Relaxed crystal structures

CsAsF6 (R-3m), relaxed in r2SCAN+rVV10:
{"group": "R-3m", "cell": {"a": 7.722, "c": 7.769}, "sites": [["Cs", "3a", 0, 0, 0], ["As", "3b", 0, 0, 0.5], ["F", "18h", 0.1058, 0.8942, 0.6304]]}

CsPF6 (R-3), relaxed in r2SCAN+rVV10:
{"group": "R-3", "cell": {"a": 7.414, "c": 7.682}, "sites": [["Cs", "3a", 0, 0, 0], ["P", "3b", 0, 0, 0.5], ["F", "18f", 0.1521, 0.9565, 0.6219]]}

CsPF6 (R-3m), relaxed in r2SCAN+rVV10:
{"group": "R-3m", "cell": {"a": 7.552, "c": 7.675}, "sites": [["Cs", "3a", 0, 0, 0], ["P", "3b", 0, 0, 0.5], ["F", "18h", 0.1008, 0.8992, 0.6221]]}
